Relaxed structures from a DFT study of XeF2 adsorbed on bare α-quartz SiO2(0001), closed by siloxane bridges

They can include metastable forms and reference structures, such as a clean host or a free molecule. Learned potentials proposed many of the starting structures, and made any amorphous part.

A slab (F2H14O77Si35Xe), relaxed in r2SCAN+rVV10 with the first 56 atoms held:
129
Lattice="12.8783 0 0 -6.4392 11.153 0 0 0 29" pbc="T T F"
O 4.898 0.035 5
H 0.004 0.703 5.009
O 0.299 1.628 5
H 8.283 2.296 5.009
O 8.578 3.221 5
H 3.683 3.89 5.009
O 3.978 4.815 5
H -0.916 5.483 5.009
O -0.621 6.408 5
H 7.363 7.076 5.009
O 7.658 8.001 5
H 2.764 8.669 5.009
O 3.058 9.595 5
H -1.836 10.263 5.009
H 6.634 0.006 5.192
H 2.035 1.599 5.192
H 10.314 3.192 5.192
H 5.714 4.786 5.192
H 1.115 6.379 5.192
H -3.485 7.972 5.192
H 4.794 9.565 5.192
O 7.541 0.274 5.441
O 2.942 1.867 5.441
O -1.658 3.46 5.441
O 6.621 5.053 5.441
O 2.022 6.647 5.441
O -2.578 8.24 5.441
O 5.701 9.833 5.441
Si 4.106 0.968 6.098
Si -0.493 2.562 6.098
Si 7.786 4.155 6.098
Si 3.187 5.748 6.098
Si -1.413 7.341 6.098
Si 6.866 8.935 6.098
Si 2.267 10.528 6.098
O 9.677 0.513 6.697
O 5.077 2.107 6.697
O 0.478 3.7 6.697
O 8.757 5.293 6.697
O 4.157 6.887 6.697
O -0.442 8.48 6.697
O -5.042 10.073 6.697
O -0.869 1.538 7.291
O 7.41 3.131 7.291
O 2.81 4.724 7.291
O -1.789 6.317 7.291
O 6.49 7.911 7.291
O 1.891 9.504 7.291
O -2.709 11.097 7.291
Si 10.744 0.739 7.89
Si 6.144 2.333 7.89
Si 1.545 3.926 7.89
Si -3.054 5.519 7.89
Si 5.224 7.113 7.89
Si 0.625 8.706 7.89
Si -3.974 10.299 7.89
O 6.546 0.882 8.459
O 1.944 2.474 8.46
O 10.224 4.067 8.459
O 5.624 5.661 8.459
O 1.028 7.255 8.457
O -3.572 8.846 8.452
O 4.706 10.441 8.458
O 10.148 1.573 9.131
O 5.548 3.167 9.131
O 0.954 4.763 9.133
O -3.646 6.354 9.134
O 4.635 7.949 9.134
O 0.035 9.542 9.134
O -4.563 11.133 9.135
Si 1.864 1.48 9.721
Si 10.141 3.072 9.718
Si 5.537 4.665 9.718
Si 0.945 6.263 9.72
Si -3.656 7.856 9.714
Si 4.623 9.448 9.72
Si 0.025 11.041 9.719
O 7.707 0.244 10.69
O 0.553 1.583 10.672
O 3.109 1.834 10.69
O 8.828 3.181 10.668
O -1.495 3.418 10.689
O 4.227 4.773 10.669
O 6.784 5.009 10.688
O -0.368 6.376 10.668
O 2.188 6.615 10.691
O 7.912 7.971 10.665
O -2.412 8.212 10.684
O 3.311 9.554 10.67
O 5.866 9.804 10.691
O -1.287 11.145 10.67
Si 7.835 0.318 12.305
Si 0.512 1.429 12.298
Si 3.235 1.911 12.306
Si 8.791 3.027 12.291
Si -1.356 3.5 12.304
Si 4.188 4.62 12.295
Si 6.911 5.097 12.302
Si -0.403 6.209 12.294
Si 2.315 6.691 12.307
Si 7.867 7.808 12.289
Si -2.282 8.283 12.297
Si 3.27 9.399 12.295
Si 5.993 9.877 12.306
Si -1.329 10.992 12.295
O 8.864 1.477 12.709
O 4.268 3.068 12.707
O -0.316 4.654 12.68
O 7.954 6.252 12.682
O 3.347 7.848 12.708
O -1.255 9.439 12.708
O -5.85 11.03 12.711
O -1.756 6.864 12.848
O 3.764 0.494 12.857
O 6.381 0.597 12.937
O -0.837 2.083 12.858
O 1.782 2.189 12.937
O 7.454 3.691 12.868
O 10.065 3.785 12.932
O 2.842 5.275 12.857
O 5.46 5.38 12.931
O 0.861 6.975 12.936
O 6.521 8.459 12.852
O -3.735 8.551 12.94
O 1.924 10.056 12.857
O 4.54 10.159 12.936
F -1.449 5.162 15.443
Xe 9.535 5.779 15.603
F 7.639 6.396 15.739

A slab (F2H14O77Si35Xe), relaxed in r2SCAN+rVV10 with the first 56 atoms held:
129
Lattice="12.8783 0 0 -6.4392 11.153 0 0 0 29" pbc="T T F"
O 4.898 0.035 5
H 0.004 0.703 5.009
O 0.299 1.628 5
H 8.283 2.296 5.009
O 8.578 3.221 5
H 3.683 3.89 5.009
O 3.978 4.815 5
H -0.916 5.483 5.009
O -0.621 6.408 5
H 7.363 7.076 5.009
O 7.658 8.001 5
H 2.764 8.669 5.009
O 3.058 9.595 5
H -1.836 10.263 5.009
H 6.634 0.006 5.192
H 2.035 1.599 5.192
H 10.314 3.192 5.192
H 5.714 4.786 5.192
H 1.115 6.379 5.192
H -3.485 7.972 5.192
H 4.794 9.565 5.192
O 7.541 0.274 5.441
O 2.942 1.867 5.441
O -1.658 3.46 5.441
O 6.621 5.053 5.441
O 2.022 6.647 5.441
O -2.578 8.24 5.441
O 5.701 9.833 5.441
Si 4.106 0.968 6.098
Si -0.493 2.562 6.098
Si 7.786 4.155 6.098
Si 3.187 5.748 6.098
Si -1.413 7.341 6.098
Si 6.866 8.935 6.098
Si 2.267 10.528 6.098
O 9.677 0.513 6.697
O 5.077 2.107 6.697
O 0.478 3.7 6.697
O 8.757 5.293 6.697
O 4.157 6.887 6.697
O -0.442 8.48 6.697
O -5.042 10.073 6.697
O -0.869 1.538 7.291
O 7.41 3.131 7.291
O 2.81 4.724 7.291
O -1.789 6.317 7.291
O 6.49 7.911 7.291
O 1.891 9.504 7.291
O -2.709 11.097 7.291
Si 10.744 0.739 7.89
Si 6.144 2.333 7.89
Si 1.545 3.926 7.89
Si -3.054 5.519 7.89
Si 5.224 7.113 7.89
Si 0.625 8.706 7.89
Si -3.974 10.299 7.89
O 6.546 0.882 8.458
O 1.944 2.474 8.459
O 10.225 4.067 8.458
O 5.623 5.661 8.458
O 1.028 7.255 8.457
O -3.572 8.846 8.453
O 4.706 10.441 8.458
O 10.148 1.573 9.131
O 5.548 3.166 9.131
O 0.954 4.763 9.133
O -3.646 6.354 9.134
O 4.635 7.949 9.134
O 0.035 9.542 9.134
O -4.563 11.133 9.135
Si 1.863 1.48 9.721
Si 10.14 3.072 9.717
Si 5.537 4.665 9.717
Si 0.945 6.263 9.719
Si -3.656 7.856 9.715
Si 4.623 9.448 9.72
Si 0.025 11.041 9.719
O 7.707 0.244 10.69
O 0.553 1.584 10.672
O 3.108 1.834 10.69
O 8.827 3.181 10.667
O -1.495 3.418 10.69
O 4.226 4.773 10.668
O 6.783 5.01 10.687
O -0.367 6.377 10.668
O 2.188 6.615 10.69
O 7.912 7.971 10.665
O -2.412 8.211 10.685
O 3.31 9.554 10.669
O 5.866 9.804 10.69
O -1.287 11.145 10.67
Si 7.835 0.318 12.305
Si 0.511 1.43 12.298
Si 3.235 1.911 12.305
Si 8.791 3.027 12.29
Si -1.357 3.501 12.304
Si 4.187 4.62 12.294
Si 6.91 5.096 12.301
Si -0.403 6.209 12.293
Si 2.315 6.692 12.306
Si 7.867 7.808 12.289
Si -2.282 8.283 12.297
Si 3.27 9.399 12.295
Si 5.993 9.877 12.306
Si -1.329 10.992 12.294
O 8.864 1.477 12.708
O 4.268 3.068 12.706
O -0.316 4.654 12.68
O 7.954 6.251 12.682
O 3.347 7.848 12.707
O -1.255 9.439 12.708
O -5.85 11.031 12.71
O -1.756 6.864 12.849
O 3.764 0.494 12.856
O 6.381 0.597 12.936
O -0.837 2.083 12.858
O 1.782 2.189 12.937
O 7.453 3.69 12.866
O 10.064 3.786 12.93
O 2.842 5.275 12.856
O 5.46 5.379 12.93
O 0.861 6.974 12.935
O -3.735 8.55 12.94
O 6.521 8.459 12.852
O 1.924 10.056 12.856
O 4.54 10.159 12.935
F -1.473 5.1 15.44
Xe 9.529 5.772 15.603
F 7.654 6.447 15.741

A slab (F2H14O77Si35Xe), relaxed in r2SCAN+rVV10 with the first 56 atoms held:
129
Lattice="12.8783 0 0 -6.4392 11.153 0 0 0 29" pbc="T T F"
O 4.898 0.035 5
H 0.004 0.703 5.009
O 0.299 1.628 5
H 8.283 2.296 5.009
O 8.578 3.221 5
H 3.683 3.89 5.009
O 3.978 4.815 5
H -0.916 5.483 5.009
O -0.621 6.408 5
H 7.363 7.076 5.009
O 7.658 8.001 5
H 2.764 8.669 5.009
O 3.058 9.595 5
H -1.836 10.263 5.009
H 6.634 0.006 5.192
H 2.035 1.599 5.192
H 10.314 3.192 5.192
H 5.714 4.786 5.192
H 1.115 6.379 5.192
H -3.485 7.972 5.192
H 4.794 9.565 5.192
O 7.541 0.274 5.441
O 2.942 1.867 5.441
O -1.658 3.46 5.441
O 6.621 5.053 5.441
O 2.022 6.647 5.441
O -2.578 8.24 5.441
O 5.701 9.833 5.441
Si 4.106 0.968 6.098
Si -0.493 2.562 6.098
Si 7.786 4.155 6.098
Si 3.187 5.748 6.098
Si -1.413 7.341 6.098
Si 6.866 8.935 6.098
Si 2.267 10.528 6.098
O 9.677 0.513 6.697
O 5.077 2.107 6.697
O 0.478 3.7 6.697
O 8.757 5.293 6.697
O 4.157 6.887 6.697
O -0.442 8.48 6.697
O -5.042 10.073 6.697
O -0.869 1.538 7.291
O 7.41 3.131 7.291
O 2.81 4.724 7.291
O -1.789 6.317 7.291
O 6.49 7.911 7.291
O 1.891 9.504 7.291
O -2.709 11.097 7.291
Si 10.744 0.739 7.89
Si 6.144 2.333 7.89
Si 1.545 3.926 7.89
Si -3.054 5.519 7.89
Si 5.224 7.113 7.89
Si 0.625 8.706 7.89
Si -3.974 10.299 7.89
O 6.542 0.881 8.46
O 1.946 2.476 8.461
O 10.222 4.066 8.457
O 5.627 5.662 8.458
O 1.027 7.254 8.457
O -3.574 8.847 8.459
O 4.707 10.441 8.46
O 10.144 1.572 9.13
O 5.554 3.17 9.133
O 0.952 4.763 9.133
O -3.643 6.355 9.134
O 4.634 7.949 9.134
O 0.034 9.541 9.133
O -4.567 11.135 9.132
Si 1.863 1.48 9.721
Si 10.134 3.071 9.715
Si 5.545 4.67 9.72
Si 0.942 6.263 9.718
Si -3.656 7.855 9.721
Si 4.624 9.448 9.72
Si 0.022 11.041 9.722
O 7.706 0.24 10.691
O 0.548 1.585 10.668
O 3.103 1.828 10.696
O 8.825 3.178 10.668
O -1.496 3.413 10.684
O 4.233 4.779 10.669
O 6.788 5.022 10.691
O -0.366 6.377 10.671
O 2.188 6.614 10.689
O 7.91 7.959 10.671
O -2.413 8.21 10.691
O 3.312 9.552 10.671
O 5.867 9.802 10.692
O -1.289 11.145 10.673
Si 7.833 0.317 12.307
Si 0.509 1.431 12.291
Si 3.238 1.908 12.312
Si 8.786 3.025 12.293
Si -1.369 3.501 12.297
Si 4.198 4.615 12.294
Si 6.916 5.098 12.307
Si -0.412 6.213 12.296
Si 2.317 6.688 12.301
Si 7.871 7.805 12.296
Si -2.285 8.282 12.308
Si 3.269 9.399 12.296
Si 5.994 9.876 12.307
Si -1.33 10.99 12.299
O 8.866 1.474 12.707
O 4.277 3.062 12.693
O -0.324 4.653 12.679
O 7.948 6.254 12.709
O 3.344 7.846 12.71
O -1.251 9.437 12.71
O -5.855 11.035 12.711
O 3.761 0.49 12.861
O 6.38 0.596 12.938
O -0.831 2.093 12.864
O 1.779 2.193 12.935
O 7.442 3.681 12.857
O 10.059 3.785 12.928
O 2.848 5.272 12.855
O 5.462 5.379 12.937
O -1.759 6.864 12.855
O 0.866 6.952 12.947
O 6.523 8.46 12.858
O -3.738 8.565 12.937
O 1.923 10.054 12.858
O 4.541 10.155 12.938
F 2.988 3.301 15.555
Xe 1.218 4.225 15.609
F -0.549 5.16 15.638
